Relaxed surfaces of BaGa4O7 (P63/m)

Miller indices refer to the conventional cell with roughly a = 5.1 Å, c = 13.7 Å. A slab's termination, or an adsorbate's site, needn't be the most stable one. Unless it was free, the lattice is the bulk crystal's, which may come from another functional.

A (0001) slab (2 Ba, 8 Ga and 14 O atoms), relaxed in r2SCAN with the first 9 atoms held:
24
Lattice="5.0804 0 0 -2.5402 4.3998 0 0 0 27.6563" pbc="T T F"
Ga 0 0 11.053
O 0 0 12.903
Ba 0 2.933 12.903
Ga 0 0 14.753
O -0.865 1.565 15.22
O 1.617 2.868 15.22
O -0.752 4.366 15.22
Ga 2.54 1.467 16.237
Ga 0 2.933 16.422
Ga 0 0 8.156
O 3.303 0.014 8.349
O 0.901 1.532 8.349
O 3.416 2.854 8.349
Ga 0 2.933 9.365
Ga 2.54 1.467 9.465
O -0.871 1.556 10.558
O 1.628 2.867 10.558
O -0.757 4.376 10.558
O 3.29 0.039 17.447
O 0.929 1.531 17.447
O 3.401 2.829 17.447
Ga 0 0 17.995
Ba 2.54 1.467 19.625
O 0 0 19.818

A (10-10) slab (6 Ba, 24 Ga and 42 O atoms), relaxed in r2SCAN:
72
Lattice="5.0804 0 0 0 13.7065 0 0 0 27.7296" pbc="T T F"
O 1.452 1.078 7.849
O 1.452 5.775 7.849
O 3.795 8.029 7.854
O 3.795 12.531 7.854
Ba 0.1 10.28 8.022
Ga 0.014 0.084 8.258
Ga 0.014 6.77 8.258
O 2.694 10.28 9.232
Ga 2.367 1.631 9.331
Ga 2.367 5.222 9.331
Ga 2.726 8.399 9.348
Ga 2.726 12.16 9.348
O 0.896 8.051 9.443
O 0.896 12.509 9.443
O 4.16 1.091 9.522
O 4.16 5.762 9.522
O 2.422 3.427 9.702
Ba 4.95 3.427 10.89
O 1.567 1.048 10.96
O 1.567 5.806 10.96
Ga 0.016 6.977 11.006
O 3.468 8.018 11.01
O 3.468 12.541 11.01
Ga 0.016 13.583 11.006
O 4.203 1.084 12.304
O 4.203 5.77 12.304
Ga 2.535 0.094 12.383
Ga 2.535 6.76 12.383
O 0.948 7.993 12.36
Ba 2.544 10.28 12.365
O 0.948 12.567 12.36
Ga 0.001 1.587 13.847
O 5.06 3.427 13.848
Ga 0.001 5.267 13.847
O 3.298 7.963 13.834
O 3.298 12.597 13.834
O 1.782 1.11 13.896
O 1.782 5.744 13.896
Ga 5.08 8.44 13.883
O 0.02 10.28 13.882
Ga 5.08 12.12 13.883
Ga 2.546 6.947 15.347
Ga 2.546 13.613 15.347
O 4.132 1.139 15.369
Ba 2.536 3.427 15.364
O 4.132 5.714 15.369
O 0.877 7.937 15.425
O 0.877 12.623 15.425
Ga 5.064 0.124 16.724
O 1.612 1.165 16.719
O 1.612 5.688 16.719
Ga 5.064 6.73 16.724
O 3.513 7.901 16.77
Ba 0.13 10.28 16.84
O 3.513 12.659 16.77
O 2.659 10.28 18.028
O 0.921 7.944 18.208
O 0.921 12.616 18.208
O 4.184 1.197 18.286
O 4.184 5.656 18.286
Ga 2.354 1.546 18.382
Ga 2.354 5.307 18.382
Ga 2.713 8.484 18.399
Ga 2.713 12.076 18.399
O 2.387 3.427 18.497
Ga 5.067 6.937 19.471
Ga 5.067 13.623 19.471
Ba 4.98 3.427 19.708
O 1.286 1.175 19.875
O 1.286 5.678 19.875
O 3.629 7.932 19.88
O 3.629 12.628 19.88

A (21-30) slab (14 Ba, 56 Ga and 98 O atoms), relaxed in r2SCAN:
168
Lattice="13.4416 0 0 0 13.7065 0 0 0 28.0678" pbc="T T F"
O 10.866 7.974 7.926
O 10.866 12.586 7.926
O 0.276 7.036 8.508
O 0.276 13.523 8.508
Ba 9.684 10.28 8.609
Ga 9.802 0.168 8.736
O 13.201 3.427 8.717
Ga 9.802 6.685 8.736
O 8.309 1.167 8.781
O 8.309 5.686 8.781
Ga 12.397 8.341 8.921
Ga 12.397 12.219 8.921
O 12.467 10.28 9.046
Ga 12.871 1.578 9.108
Ga 12.871 5.275 9.108
O 3.416 7.775 9.059
O 3.416 12.785 9.059
O 11.114 1.294 9.502
O 11.114 5.559 9.502
Ba 2.288 3.427 9.645
O 6.154 8.264 9.587
Ba 4.412 10.28 9.637
O 6.154 12.296 9.587
Ga 1.902 6.956 9.72
Ga 1.902 13.604 9.72
O 9.342 7.946 10.141
O 9.342 12.613 10.141
Ga 4.794 7.047 10.168
Ga 4.794 13.512 10.168
O 0.671 1.367 10.458
Ga 7.729 1.598 10.458
Ga 7.729 5.255 10.458
O 0.671 5.486 10.458
O 3.289 1.148 10.568
O 3.289 5.706 10.568
Ga 7.588 8.476 10.678
Ga 7.588 12.083 10.678
O 12.181 7.912 10.766
O 8.031 10.28 10.757
O 12.181 12.647 10.766
O 7.75 3.427 10.853
O 6.05 1.008 11.07
O 6.05 5.846 11.07
Ba 10.514 3.427 11.16
O 1.47 7.975 11.263
O 1.47 12.585 11.263
Ga 10.58 7.013 11.364
Ga 10.58 13.546 11.364
O 9.085 1.079 11.751
O 9.085 5.774 11.751
O 4.497 8.022 11.822
Ba 13.358 10.28 11.754
O 4.497 12.537 11.822
Ga 0.025 0.125 11.887
Ga 0.025 6.728 11.887
O 11.829 1.098 12.261
Ga 2.902 1.57 12.344
O 2.905 3.427 12.319
Ga 2.902 5.283 12.344
O 11.829 5.755 12.261
O 2.663 10.28 12.389
O 7.345 7.969 12.453
Ga 2.833 8.468 12.457
Ga 2.833 12.092 12.457
O 7.345 12.591 12.453
Ba 5.84 3.427 12.745
Ga 5.745 6.974 12.908
O 10.156 7.996 12.935
O 10.156 12.564 12.935
Ga 5.745 13.585 12.908
O 1.274 1.059 13.058
O 1.274 5.794 13.058
Ga 8.604 0.114 13.404
Ga 8.604 6.74 13.404
O 4.284 1.097 13.473
O 4.284 5.756 13.473
O 13.215 7.955 13.451
Ba 8.614 10.28 13.471
O 13.215 12.604 13.451
O 7.009 1.142 13.839
O 7.009 5.711 13.839
Ga 11.495 1.595 14.003
O 11.493 3.427 14.005
Ga 11.495 5.259 14.003
Ga 11.548 8.448 14.065
O 11.55 10.28 14.062
Ga 11.548 12.112 14.065
O 2.592 7.996 14.229
O 2.592 12.564 14.229
O 9.828 1.102 14.617
Ba 0.988 3.427 14.597
O 9.828 5.751 14.617
O 5.317 7.95 14.595
O 5.317 12.609 14.595
Ga 0.997 6.967 14.664
Ga 0.997 13.593 14.664
O 8.327 7.912 15.01
O 8.327 12.647 15.01
O 12.887 1.142 15.133
O 12.887 5.711 15.133
Ga 3.856 0.121 15.16
Ga 3.856 6.732 15.16
Ba 3.761 10.28 15.322
O 2.257 1.116 15.615
Ga 6.768 1.615 15.611
Ga 6.768 5.239 15.611
O 2.257 5.738 15.615
O 6.938 3.427 15.679
Ga 6.699 8.423 15.723
O 6.697 10.28 15.749
Ga 6.699 12.137 15.723
O 11.214 7.951 15.807
O 11.214 12.608 15.807
O 5.104 1.169 16.246
O 5.104 5.684 16.246
Ga 9.576 6.978 16.181
Ga 9.576 13.581 16.181
Ba 9.685 3.427 16.313
O 0.516 7.933 16.316
O 0.516 12.627 16.316
Ga 12.463 0.16 16.704
Ga 12.463 6.693 16.704
O 8.131 1.122 16.805
O 8.131 5.732 16.805
Ba 12.529 10.28 16.908
O 3.551 7.861 16.998
O 3.551 12.699 16.998
O 1.851 10.28 17.215
O 10.862 1.059 17.302
O 1.57 3.427 17.311
O 10.862 5.794 17.302
Ga 2.013 1.623 17.39
Ga 2.013 5.23 17.39
O 6.312 8.001 17.5
O 6.312 12.559 17.5
O 8.93 8.221 17.61
Ga 1.872 8.451 17.61
Ga 1.872 12.108 17.61
O 8.93 12.339 17.61
Ga 4.807 0.194 17.9
O 0.259 1.093 17.926
O 0.259 5.76 17.926
Ga 4.807 6.659 17.9
Ga 7.7 0.103 18.348
Ga 7.7 6.751 18.348
Ba 5.189 3.427 18.431
Ba 7.313 10.28 18.422
O 3.447 1.41 18.481
O 3.447 5.443 18.481
O 11.929 8.147 18.566
O 11.929 12.412 18.566
O 6.186 0.922 19.009
O 10.575 3.427 19.021
O 6.186 5.932 19.009
Ga 10.172 8.431 18.96
Ga 10.172 12.128 18.96
Ga 10.645 1.488 19.147
Ga 10.645 5.366 19.147
Ga 13.241 7.022 19.332
O 1.292 8.021 19.287
O 1.292 12.539 19.287
Ga 13.241 13.538 19.332
O 9.842 10.28 19.35
Ba 13.359 3.427 19.459
O 9.325 0.183 19.56
O 9.325 6.67 19.56
O 12.177 1.121 20.142
O 12.177 5.732 20.142

A (11-20) slab (10 Ba, 40 Ga and 70 O atoms), relaxed in r2SCAN:
120
Lattice="8.7996 0 0 0 13.7065 0 0 0 27.8067" pbc="T T F"
O 0.175 0.895 8.005
O 6.208 1.351 8.015
O 6.208 5.503 8.015
O 0.175 5.958 8.005
O 3.393 0.203 8.052
O 3.393 6.65 8.052
Ba 7.851 3.427 8.231
O 4.079 10.28 8.621
Ga 4.548 1.605 8.723
Ga 4.548 5.248 8.723
O 4.081 3.427 8.82
Ga 1.577 0.115 8.901
Ga 7.414 0.159 8.855
Ga 1.577 6.738 8.901
Ga 7.414 6.694 8.855
Ga 4.205 8.319 8.861
Ba 1.318 10.28 8.882
Ga 4.205 12.241 8.861
O 5.894 7.943 9.518
O 8.77 8.03 9.51
O 8.77 12.529 9.51
O 5.894 12.617 9.518
O 2.637 8.199 9.868
O 2.637 12.361 9.868
O 1.637 1.115 10.514
O 7.336 1.116 10.519
O 1.637 5.738 10.514
O 7.336 5.738 10.519
O 4.388 1.071 10.567
O 4.388 5.782 10.567
Ba 5.846 10.28 11.21
Ga 5.867 0.128 11.346
Ba 3.056 3.427 11.308
Ga 5.867 6.726 11.346
Ga 8.791 8.419 11.332
Ga 8.791 12.14 11.332
Ga 0.071 1.608 11.398
O 0.184 3.427 11.374
Ga 0.071 5.245 11.398
Ga 2.942 6.957 11.411
O 0.019 10.28 11.358
Ga 2.942 13.602 11.411
O 4.454 7.978 12.077
O 4.454 12.582 12.077
O 7.205 7.97 12.178
O 7.205 12.59 12.178
O 1.487 7.932 12.311
O 1.487 12.628 12.311
O 2.882 1.097 13.002
O 5.953 1.112 13.05
O 5.953 5.742 13.05
O 2.882 5.756 13.002
O 8.779 1.12 13.172
O 8.779 5.733 13.172
O 4.37 10.28 13.84
Ga 1.465 0.096 13.933
Ga 4.395 1.587 13.935
Ba 7.346 3.427 13.926
Ga 4.395 5.266 13.935
Ga 1.465 6.757 13.933
Ga 7.335 6.949 13.873
Ga 4.404 8.44 13.871
Ba 1.453 10.28 13.881
Ga 4.404 12.119 13.871
Ga 7.335 13.61 13.873
O 4.429 3.427 13.967
O 0.02 7.973 14.635
O 0.02 12.586 14.635
O 2.846 7.965 14.757
O 5.917 7.951 14.805
O 2.846 12.595 14.757
O 5.917 12.609 14.805
O 7.313 1.078 15.495
O 7.313 5.775 15.495
O 1.595 1.117 15.629
O 1.595 5.736 15.629
O 4.346 1.124 15.73
O 4.346 5.729 15.73
Ga 5.857 0.104 16.395
O 8.781 3.427 16.449
Ga 5.857 6.749 16.395
Ga 8.728 8.462 16.409
O 8.616 10.28 16.433
Ga 8.728 12.098 16.409
Ga 0.009 1.566 16.475
Ga 0.009 5.287 16.475
Ga 2.932 6.981 16.46
Ba 5.743 10.28 16.499
Ga 2.932 13.579 16.46
Ba 2.954 3.427 16.597
O 4.411 7.925 17.24
O 4.411 12.635 17.24
O 1.463 7.969 17.288
O 7.163 7.968 17.293
O 1.463 12.591 17.288
O 7.163 12.591 17.293
O 6.162 1.346 17.938
O 6.162 5.508 17.938
O 2.905 1.09 18.288
O 0.03 1.177 18.297
O 0.03 5.676 18.297
O 2.905 5.764 18.288
Ga 4.595 1.465 18.946
Ba 7.482 3.427 18.924
Ga 4.595 5.388 18.946
Ga 7.223 6.968 18.905
Ga 7.223 13.592 18.905
Ga 1.385 7.012 18.952
O 4.718 10.28 18.987
Ga 1.385 13.548 18.952
Ga 4.251 8.458 19.084
Ga 4.251 12.101 19.084
O 4.72 3.427 19.186
Ba 0.948 10.28 19.575
O 5.407 7.056 19.755
O 8.624 7.749 19.802
O 2.592 8.204 19.792
O 2.592 12.356 19.792
O 8.624 12.811 19.802
O 5.407 13.503 19.755

A (10-11) slab (6 Ba, 24 Ga and 42 O atoms), relaxed in r2SCAN:
72
Lattice="5.0804 0 0 2.5402 14.3953 0 0 0 27.8373" pbc="T T F"
O 1.43 4.596 7.848
O 6.904 14.095 8.012
Ga 2.702 0.12 8.39
Ga 5.095 5.471 8.551
O 3.772 6.767 8.554
O 2.417 1.827 8.866
O 6.008 11.472 8.865
Ga 2.393 3.685 9.096
Ga 2.379 12.588 9.1
Ba 5.132 9.046 9.292
O 4.073 13.526 9.322
O 4.178 4.089 9.435
O 3.441 11.124 9.994
Ba 5.08 1.538 10.098
O 5.977 6.287 10.064
Ga 2.721 6.69 10.098
Ga 5.062 12.147 10.413
O 2.643 8.465 10.651
O 6.675 13.328 10.731
O 1.587 3.697 10.822
Ga 5.116 4.837 11.226
Ga 2.553 10.188 11.32
O 5.834 10.597 11.485
O 3.468 5.783 11.551
O 4.226 3.269 12.107
O 4.307 12.718 12.155
Ga 2.536 13.215 12.317
Ga 2.553 4.195 12.476
O 0.96 5.372 12.823
O 5.122 0.567 12.914
O 3.399 10.16 12.972
Ga 5.08 11.163 13.193
Ga 5.088 2.329 13.442
Ba 2.541 7.558 13.536
O 1.788 2.775 13.609
O 6.689 12.293 13.614
O 3.292 4.896 14.228
O 6.012 9.774 14.223
Ba 2.54 0.113 14.301
Ga 5.073 5.343 14.395
Ga 2.541 10.904 14.644
O 5.039 7.105 14.923
O 4.221 11.907 14.866
O 4.12 2.299 15.014
Ga 2.528 3.477 15.361
Ga 5.085 8.852 15.52
O 0.855 4.403 15.73
O 3.314 9.349 15.682
O 1.613 1.888 16.286
O 6.867 11.47 16.353
Ga 5.068 11.878 16.518
Ga 5.045 2.834 16.612
O 3.493 3.975 17.016
O 6.026 8.739 17.106
O 4.977 13.602 17.187
Ga 2.559 9.919 17.424
Ga 2.36 0.982 17.739
Ba 5.081 6.134 17.739
O 4.184 1.385 17.773
O 4.18 10.943 17.844
O 0.902 3.582 18.402
O 3.548 8.541 18.515
Ba 2.489 13.02 18.545
Ga 2.687 3.987 18.741
Ga 5.242 9.479 18.738
O 2.664 5.845 18.971
O 6.693 10.595 18.973
O 1.309 0.905 19.283
Ga 5.066 2.2 19.286
Ga 2.378 7.551 19.447
O 5.797 7.972 19.825
O 3.651 3.076 19.989

A (20-21) slab (10 Ba, 40 Ga and 70 O atoms), relaxed in r2SCAN:
120
Lattice="5.0804 0 0 2.5402 27.7637 0 0 0 27.9307" pbc="T T F"
O 1.486 5.187 7.859
O 3.833 7.436 8.211
Ga 5.143 6.143 8.414
Ba 5.212 9.68 8.726
O 4.371 0.37 8.773
O 3.824 11.906 8.901
Ga 2.712 0.832 9.106
Ga 2.43 4.464 9.241
O 1.487 14.119 9.229
O 2.45 2.604 9.303
O 4.216 4.936 9.508
Ga 5.119 13.097 9.498
Ga 2.767 7.608 9.744
O 0.941 7.216 9.775
O 2.731 9.474 9.923
O 6.467 18.813 9.995
O 5.983 25.695 10.032
Ga 7.449 26.812 10.092
O 1.519 0.038 10.179
Ga 2.752 11.333 10.322
O 3.738 21.029 10.402
O 6.002 11.633 10.459
Ba 5.104 2.489 10.559
Ga 5.042 19.727 10.611
Ga 2.383 14.478 10.782
Ba 5.107 23.324 10.818
O 1.611 4.768 10.931
O 4.18 13.897 10.899
Ga 5.13 5.934 11.159
O 3.42 25.526 11.195
O 3.5 6.95 11.321
Ga 2.333 18.019 11.332
O 2.4 16.182 11.432
Ga 5.044 26.582 11.466
O 4.115 0.052 11.578
O 4.111 18.492 11.651
Ga 2.681 21.142 11.935
O 3.5 11.443 12.023
O 5.935 20.773 11.989
Ga 5.121 12.493 12.186
O 2.639 22.988 12.222
O 4.232 4.539 12.267
O 1.597 13.626 12.292
Ga 2.562 5.512 12.494
O 0.975 6.728 12.64
Ga 2.526 24.772 12.634
Ba 4.937 16.042 12.66
O 5.816 25.229 12.761
Ba 2.559 9.024 13.006
O 6.597 18.301 13.046
O 4.288 27.424 13.1
Ga 5.057 0.168 13.159
O 6.059 11.255 13.348
Ga 5.104 19.508 13.386
O 5.117 1.99 13.48
O 3.452 20.461 13.494
Ga 2.565 12.491 13.557
Ga 5.082 3.805 13.736
O 4.241 13.472 13.67
O 1.783 4.278 13.825
O 3.297 6.466 14.105
Ga 5.079 6.94 14.195
O 3.38 25.036 14.261
O 4.169 18.047 14.437
Ga 5.056 26.017 14.374
O 5.044 8.754 14.451
Ga 2.517 19 14.544
O 6.642 27.253 14.583
Ga 5.103 10.577 14.772
O 3.333 11.084 14.831
Ba 2.521 1.72 14.924
O 6.104 20.207 14.884
O 1.805 13.279 15.17
O 4.106 4.017 15.29
Ga 5.095 13.736 15.297
Ba 2.683 22.466 15.27
Ga 2.519 5.232 15.437
O 6.024 24.882 15.638
O 0.848 6.205 15.664
O 4.982 15.52 15.709
Ga 2.5 26.015 15.744
O 1.686 17.735 15.942
O 4.121 27.065 15.907
Ga 4.939 17.366 15.996
O 3.51 20.016 16.279
O 6.046 10.692 16.353
Ga 2.576 11.926 16.464
O 5.221 22.326 16.499
O 1.581 3.794 16.61
Ga 5.288 20.489 16.599
O 4.201 12.982 16.736
Ga 5.031 4.81 16.772
O 3.47 5.976 17
O 3.44 24.611 17.032
Ba 2.514 15.184 17.113
Ga 5.238 24.03 17.148
Ga 2.578 18.781 17.32
Ba 5.057 8.255 17.372
O 3.882 17.479 17.528
O 6.699 26.875 17.472
Ga 4.868 27.175 17.608
O 3.562 10.706 17.752
Ga 5.252 11.696 17.838
O 1.638 12.813 17.899
O 6.234 19.695 17.936
O 2.349 1.271 18.008
Ga 2.314 3.136 18.187
O 4.14 3.528 18.156
O 0.864 5.808 18.423
Ga 2.502 25.411 18.433
O 2.63 8.14 18.627
Ga 2.65 6.28 18.69
O 6.134 24.389 18.702
Ga 2.369 9.913 18.825
O 3.796 26.602 19.03
Ba 4.949 1.064 19.204
O 5.79 10.374 19.158
Ga 5.018 4.601 19.517
O 1.248 3.308 19.719
O 3.595 5.557 20.071
